Relaxed structures from a DFT study of these cases:
- an N dangling bond (backed by three Ga) with S in place of the N near the interface of SiO2 on the polar faces of GaN
- an N dangling bond (backed by three Ga) near the interface of SiO2 on the polar faces of GaN

They can include metastable forms and reference structures, such as a clean host or a free molecule. Learned potentials proposed many of the starting structures, and made any amorphous part.

A periodic cell (Ga79H5N74O73SSi33, charge +1, net moment 1 μB), relaxed in HSE06:
265
Lattice="11.4786 0 0 -0.4415 11.4701 0 0.483 -0.349 25.1699" pbc="T T T"
S 10.647 9.627 0.342
N 2.36 8.847 0.439
N 8.417 7.152 0.517
N 4.597 11.138 0.609
N 9.387 4.199 0.707
N 6.24 4.878 0.746
N 3.223 5.74 0.721
N 0.138 6.464 0.705
N 5.422 8.002 0.699
N 1.929 0.511 0.822
N 1.021 3.464 0.842
N 10.298 1.233 0.911
N 7.198 1.933 0.908
N 7.67 10.361 0.869
N 4.119 2.743 0.97
Ga 4.116 9.355 1.232
Ga 7.988 5.405 1.291
Ga 1.892 7.073 1.272
Ga 10.18 7.557 1.261
Ga 7.193 8.528 1.344
Ga 1.206 10.155 1.306
Ga 6.728 0.138 1.423
Ga 3.743 0.919 1.372
Ga 2.767 4.006 1.445
Ga 11.14 4.72 1.364
Ga 4.994 6.199 1.383
Ga 0.573 1.708 1.5
Ga 8.963 2.473 1.458
Ga 5.877 3.195 1.535
Ga 9.333 11.009 1.573
N 1.896 7.055 3.246
N 10.24 7.78 3.21
N 4.095 9.329 3.223
N 1.02 10.082 3.24
N 3.676 0.898 3.337
N 11.145 4.729 3.315
N 8.054 5.497 3.266
N 4.983 6.26 3.318
N 7.185 8.54 3.287
N 6.747 0.131 3.364
N 0.577 1.683 3.412
N 8.948 2.448 3.398
N 5.865 3.197 3.443
N 2.763 3.984 3.371
N 9.4 10.863 3.445
Ga 0.126 6.524 3.907
Ga 5.407 8.05 3.938
Ga 2.35 8.819 3.931
Ga 10.74 9.548 3.925
Ga 1.908 0.393 3.974
Ga 7.186 1.913 4.031
Ga 4.081 2.691 4.017
Ga 0.999 3.482 4.005
Ga 9.374 4.25 3.98
Ga 6.308 5.001 3.998
Ga 3.213 5.775 3.958
Ga 8.491 7.263 3.951
Ga 7.612 10.314 4.004
Ga 4.537 11.087 3.982
Ga 10.289 1.196 4.054
N 1.889 0.383 5.914
N 0.993 3.465 5.927
N 9.368 4.249 5.918
N 6.3 5.006 5.934
N 3.223 5.767 5.895
N 0.121 6.527 5.866
N 8.503 7.28 5.899
N 5.42 8.053 5.899
N 2.344 8.834 5.882
N 10.746 9.558 5.872
N 7.629 10.324 5.938
N 4.54 11.093 5.931
N 10.284 1.169 5.98
N 7.171 1.92 5.955
N 4.072 2.697 5.956
Ga 11.145 4.735 6.539
Ga 1.901 7.043 6.507
Ga 10.268 7.796 6.539
Ga 9.414 10.818 6.55
Ga 6.75 0.133 6.584
Ga 3.646 0.896 6.566
Ga 0.594 1.677 6.58
Ga 8.934 2.458 6.553
Ga 5.853 3.221 6.57
Ga 2.745 3.999 6.565
Ga 8.049 5.511 6.603
Ga 4.978 6.274 6.583
Ga 7.182 8.546 6.583
Ga 4.107 9.313 6.581
Ga 1.009 10.082 6.577
N 1.923 7.047 8.428
N 6.761 0.137 8.528
N 3.638 0.9 8.507
N 0.606 1.667 8.524
N 8.919 2.454 8.47
N 5.84 3.229 8.507
N 2.713 4.01 8.498
N 11.138 4.715 8.473
N 4.984 6.272 8.537
N 10.26 7.799 8.484
N 7.194 8.554 8.536
N 4.122 9.314 8.546
N 1.011 10.091 8.544
N 9.434 10.807 8.49
N 8.029 5.508 8.556
Ga 10.266 1.17 9.018
Ga 0.155 6.52 9.005
Ga 7.16 1.948 9.137
Ga 4.045 2.728 9.067
Ga 9.37 4.221 9.136
Ga 2.329 8.795 9.145
Ga 4.541 11.131 9.131
Ga 1.904 0.394 9.237
Ga 0.971 3.459 9.196
Ga 6.259 4.985 9.249
Ga 3.209 5.773 9.181
Ga 8.51 7.282 9.202
Ga 5.456 8.025 9.213
Ga 10.746 9.541 9.214
Ga 7.673 10.339 9.169
N 10.23 1.183 10.888
N 3.982 2.759 10.945
N 0.217 6.521 10.866
N 7.121 1.957 11.078
N 9.352 4.207 11.068
N 3.221 5.767 11.1
N 2.37 8.802 11.087
N 7.74 10.368 11.108
N 4.53 11.151 11.105
N 0.89 3.429 11.209
N 8.507 7.269 11.171
N 5.479 8.053 11.223
N 10.788 9.485 11.245
N 1.927 0.406 11.282
N 6.211 4.957 11.254
Ga 4.124 9.342 11.476
Ga 11.098 4.845 11.608
Ga 6.798 0.16 11.694
Ga 3.746 1.05 11.738
Ga 0.429 1.57 11.708
Ga 8.919 2.415 11.66
Ga 5.714 3.119 11.724
Ga 10.344 7.593 11.675
Ga 9.537 10.909 11.675
Ga 2.711 3.999 11.788
Ga 8.015 5.45 11.772
Ga 1.889 7.001 11.782
Ga 7.269 8.62 11.879
Ga 1.092 10.034 11.923
Ga 4.906 6.27 11.964
O 10.616 6.051 13.053
O 10.969 0.344 13.171
O 4.877 2.05 13.196
H 2.725 3.93 13.315
H 1.666 6.939 13.294
O 6.649 -0.167 13.429
O 8.946 1.991 13.418
O 8.181 5.308 13.559
O 7.414 8.943 13.665
O 1.472 9.76 13.663
O 4.774 6.401 13.784
Si 9.829 0.933 14.242
Si 9.599 5.58 14.246
Si 7.084 10.359 14.385
O 8.51 11.119 14.718
Si 4.951 2.418 14.804
O 6.047 3.63 14.88
O 3.119 8.056 14.948
O 3.561 10.609 14.943
O 10.143 4.249 14.954
Si 2.376 9.489 14.952
Si 3.911 6.662 15.126
O 3.498 2.894 15.319
O 2.812 5.462 15.305
O 9.612 6.818 15.286
O 10.577 1.68 15.46
O 5.423 1.185 15.717
O 0.973 3.49 15.675
O 6.12 10.239 15.692
Si 10.886 3.203 15.93
Si 2.483 4.005 15.918
O 7.358 5.829 16.038
Si 4.75 11.066 15.951
Si 6.766 4.303 16.171
O 1.523 9.61 16.305
Si 8.507 6.929 16.446
O 4.768 6.757 16.54
O 7.896 3.29 16.708
O 8.181 8.505 16.675
O 10.483 9.867 16.848
O 5.616 4.424 17.308
O 10.342 3.347 17.465
O 2.619 4.096 17.501
Si 0.474 9.59 17.501
Si 9.014 9.639 17.492
O 4.257 10.791 17.463
O 8.098 10.956 17.687
Si 5.252 5.911 17.858
O 9.097 6.452 17.872
Si 8.816 3.195 18.045
O 0.507 8.149 18.265
O 0.87 10.775 18.552
O 6.582 6.405 18.697
O 8.575 1.809 18.82
Si 2.723 4.844 18.905
O 4.042 5.79 18.918
Si 4.883 -0.184 18.987
Si 8.007 0.312 18.988
O 9.391 9.201 19.015
O 8.351 4.345 19.099
Si 8.117 5.95 19.061
O 6.419 0.271 19.153
O 3.982 1.144 19.232
O 1.427 5.775 19.183
Si 0.976 7.283 19.551
O 2.858 3.628 19.942
O 4.029 10.043 19.97
Si 1.197 -0.177 20.086
O 2.275 8.015 20.169
O 1.679 1.349 20.332
Si 3.14 2.08 20.258
O 8.155 11.085 20.337
Si 9.429 10.102 20.362
O 8.589 6.61 20.453
O 10.701 11.081 20.543
O 11.226 7.154 20.632
Si 2.886 9.329 20.878
O 1.682 10.393 21.049
Si 9.76 7.364 21.274
O 9.445 8.944 21.483
O 4.044 2.208 21.594
O 5.344 0.054 22.379
O 3.316 8.843 22.374
Si 4.865 1.526 22.779
O 9.663 6.746 22.805
O 6.098 2.267 23.541
O 4.941 4.495 23.509
O 1.222 7.643 23.511
O 5.745 8.976 23.472
O 9.784 2.241 23.625
O 11.084 4.595 23.556
O 2.349 5.02 23.565
O 6.952 6.55 23.639
O 1.114 1.106 23.714
O 8.394 4.474 23.666
Si 2.418 8.675 23.727
O 7.855 -0.275 23.765
O 4.266 6.927 23.824
O 1.909 10.225 23.832
Ga 5.631 10.727 23.79
O 3.695 1.181 23.92
Ga 0.8 5.901 23.901
Si 8.522 6.971 23.925
O 8.336 8.576 23.887
O 9.935 10.597 23.892
Ga 6.621 4.025 23.958
Ga 10.862 0.916 24.127
Si 9.811 3.785 24.055
Si 3.788 5.384 24.096
Si 5.739 7.556 24.102
Si 2.385 0.306 24.224
Si 8.416 10.1 24.291
H 1.526 3.08 24.99
H 7.65 1.56 25.053
H 4.659 2.405 25.125

A periodic cell (Ga79H5N74O73SSi33, charge +2), relaxed in HSE06:
265
Lattice="11.4786 0 0 -0.4415 11.4701 0 0.483 -0.349 25.1699" pbc="T T T"
S 10.553 9.698 0.232
N 2.341 8.868 0.415
N 8.39 7.06 0.541
N 4.639 11.136 0.555
N 9.384 4.18 0.726
N 6.23 4.866 0.749
N 3.195 5.752 0.712
N 0.117 6.493 0.684
N 5.411 7.98 0.676
N 1.932 0.55 0.765
N 1.002 3.471 0.818
N 10.271 1.201 0.869
N 7.197 1.907 0.892
N 4.106 2.749 0.933
N 7.674 10.285 0.873
Ga 4.128 9.357 1.203
Ga 3.766 0.922 1.328
Ga 1.873 7.09 1.27
Ga 10.117 7.505 1.252
Ga 1.248 10.208 1.27
Ga 6.739 0.108 1.423
Ga 2.755 4.009 1.434
Ga 11.142 4.737 1.368
Ga 7.971 5.361 1.36
Ga 4.968 6.191 1.384
Ga 7.178 8.45 1.351
Ga 0.567 1.714 1.48
Ga 8.947 2.459 1.47
Ga 5.863 3.174 1.521
Ga 9.287 11.008 1.626
N 1.88 7.058 3.234
N 10.22 7.79 3.179
N 4.084 9.327 3.193
N 0.993 10.087 3.182
N 3.669 0.891 3.295
N 11.134 4.734 3.308
N 8.041 5.478 3.298
N 4.969 6.25 3.31
N 7.169 8.519 3.289
N 6.746 0.118 3.351
N 0.558 1.682 3.383
N 8.943 2.436 3.392
N 5.856 3.184 3.425
N 2.751 3.979 3.354
N 9.382 10.863 3.466
Ga 0.113 6.531 3.906
Ga 5.387 8.041 3.941
Ga 2.338 8.823 3.912
Ga 10.729 9.545 3.925
Ga 1.899 0.397 3.956
Ga 7.174 1.903 4.034
Ga 4.069 2.682 4.008
Ga 0.99 3.482 4.001
Ga 9.372 4.239 3.997
Ga 6.285 4.987 4.013
Ga 3.197 5.772 3.957
Ga 8.477 7.255 3.966
Ga 7.59 10.292 4.021
Ga 4.526 11.083 3.97
Ga 10.283 1.197 4.073
N 1.879 0.381 5.89
N 7.162 1.915 5.949
N 4.061 2.692 5.941
N 0.982 3.461 5.915
N 9.361 4.241 5.922
N 6.285 5 5.937
N 3.209 5.765 5.887
N 0.108 6.527 5.856
N 8.495 7.276 5.901
N 5.406 8.048 5.893
N 2.332 8.838 5.858
N 10.738 9.554 5.861
N 7.617 10.316 5.942
N 4.53 11.091 5.913
N 10.277 1.166 5.983
Ga 11.138 4.732 6.544
Ga 1.89 7.045 6.503
Ga 10.259 7.794 6.547
Ga 6.737 0.129 6.589
Ga 3.636 0.893 6.563
Ga 0.589 1.675 6.585
Ga 8.924 2.453 6.565
Ga 5.84 3.214 6.577
Ga 2.735 3.995 6.566
Ga 8.038 5.504 6.611
Ga 4.963 6.27 6.59
Ga 7.168 8.538 6.593
Ga 4.094 9.313 6.579
Ga 1.001 10.083 6.576
Ga 9.405 10.813 6.556
N 1.914 7.048 8.42
N 6.751 0.136 8.526
N 3.629 0.898 8.499
N 0.599 1.666 8.521
N 8.91 2.451 8.473
N 5.83 3.226 8.507
N 2.704 4.008 8.493
N 11.132 4.714 8.472
N 4.975 6.271 8.537
N 10.253 7.799 8.483
N 7.184 8.551 8.537
N 4.113 9.314 8.536
N 1.003 10.091 8.536
N 9.427 10.804 8.488
N 8.019 5.506 8.556
Ga 10.26 1.168 9.024
Ga 0.148 6.52 9.009
Ga 7.151 1.946 9.146
Ga 4.035 2.725 9.073
Ga 9.362 4.221 9.143
Ga 2.321 8.796 9.147
Ga 4.531 11.13 9.136
Ga 1.897 0.393 9.243
Ga 0.964 3.458 9.204
Ga 3.199 5.772 9.184
Ga 8.502 7.28 9.209
Ga 5.445 8.025 9.219
Ga 10.739 9.54 9.222
Ga 7.665 10.337 9.173
Ga 6.249 4.983 9.257
N 10.224 1.183 10.89
N 3.975 2.759 10.948
N 0.211 6.522 10.867
N 7.115 1.959 11.081
N 9.346 4.209 11.07
N 3.213 5.767 11.1
N 2.364 8.804 11.085
N 7.735 10.369 11.108
N 4.524 11.152 11.107
N 0.883 3.428 11.211
N 8.501 7.269 11.171
N 5.472 8.056 11.223
N 10.782 9.486 11.248
N 1.921 0.407 11.279
N 6.203 4.959 11.259
Ga 4.117 9.344 11.486
Ga 11.092 4.847 11.615
Ga 6.793 0.161 11.698
Ga 3.74 1.051 11.746
Ga 0.421 1.569 11.721
Ga 8.914 2.416 11.665
Ga 5.707 3.12 11.733
Ga 10.338 7.592 11.684
Ga 9.531 10.911 11.682
Ga 2.704 3.999 11.794
Ga 8.008 5.451 11.781
Ga 1.882 7.003 11.786
Ga 7.264 8.62 11.882
Ga 1.088 10.036 11.929
Ga 4.897 6.273 11.972
O 10.61 6.059 13.054
O 10.977 0.361 13.171
O 4.876 2.058 13.203
H 2.721 3.932 13.321
H 1.661 6.949 13.298
O 6.654 -0.169 13.432
O 8.949 2.001 13.422
O 8.178 5.313 13.566
O 7.427 8.945 13.664
O 1.48 9.771 13.666
O 4.761 6.427 13.787
Si 9.836 0.945 14.247
Si 9.596 5.589 14.254
Si 7.098 10.361 14.385
O 8.524 11.123 14.711
Si 4.955 2.424 14.813
O 6.05 3.636 14.891
O 3.584 10.604 14.935
O 10.146 4.262 14.963
O 3.091 8.057 14.978
Si 2.38 9.504 14.961
Si 3.904 6.672 15.138
O 3.502 2.896 15.334
O 2.818 5.462 15.316
O 9.61 6.833 15.288
O 10.576 1.692 15.468
O 5.433 1.187 15.719
O 0.976 3.495 15.684
O 6.141 10.243 15.696
Si 10.889 3.214 15.938
Si 2.487 4.007 15.931
Si 4.767 11.066 15.945
O 7.362 5.84 16.05
Si 6.768 4.314 16.181
O 1.531 9.671 16.314
O 4.771 6.771 16.546
Si 8.512 6.941 16.455
O 7.898 3.305 16.727
O 8.189 8.515 16.702
O 10.488 9.878 16.865
O 5.616 4.436 17.318
O 10.347 3.361 17.475
O 2.616 4.101 17.516
Si 0.484 9.62 17.51
Si 9.024 9.647 17.517
O 4.278 10.786 17.46
O 8.11 10.965 17.71
Si 5.256 5.926 17.863
O 9.108 6.461 17.881
Si 8.823 3.214 18.059
O 0.543 8.175 18.264
O 0.853 10.803 18.578
O 6.587 6.417 18.706
O 8.587 1.828 18.839
Si 2.73 4.856 18.915
O 4.047 5.805 18.926
Si 4.896 -0.166 18.973
Si 8.017 0.332 19.001
O 9.415 9.222 19.047
O 8.364 4.364 19.122
Si 8.123 5.968 19.067
O 6.427 0.294 19.163
O 3.98 1.157 19.196
O 1.435 5.789 19.202
Si 0.994 7.303 19.55
O 2.873 3.643 19.959
O 4.043 10.077 19.982
Si 1.204 -0.156 20.111
Si 3.174 2.094 20.246
O 2.298 8.023 20.183
O 1.715 1.359 20.377
Si 9.438 10.127 20.389
O 8.165 11.109 20.356
O 8.591 6.647 20.459
O 11.236 7.203 20.628
O 10.713 11.104 20.605
Si 2.901 9.347 20.871
O 1.689 10.396 21.062
Si 9.771 7.389 21.276
O 4.142 2.208 21.549
O 9.447 8.973 21.531
O 5.516 0.114 22.393
O 3.34 8.884 22.382
Si 4.945 1.561 22.76
O 9.709 6.71 22.783
O 6.166 2.339 23.536
O 4.873 4.465 23.525
O 2.317 5.059 23.546
O 1.198 7.685 23.487
O 5.81 8.966 23.451
O 9.712 2.289 23.625
O 11.129 4.565 23.585
O 6.876 6.444 23.61
O 1.068 1.075 23.651
O 8.461 4.691 23.746
Si 2.411 8.698 23.702
Ga 5.82 10.725 23.739
O 7.699 11.052 23.669
O 3.705 1.179 23.835
O 4.254 6.943 23.809
O 1.863 10.235 23.816
Ga 0.781 5.948 23.874
Si 8.511 6.679 23.895
O 8.322 8.352 23.934
Ga 6.585 4.127 23.972
Ga 10.843 1.002 24.135
Si 9.833 3.828 24.099
Si 3.752 5.408 24.088
Si 5.742 7.543 24.077
Si 2.388 0.324 24.162
O 10.203 10.16 24.19
Si 8.486 9.855 24.324
H 7.649 1.574 25.039
H 1.512 3.124 24.966
H 4.646 2.439 25.089
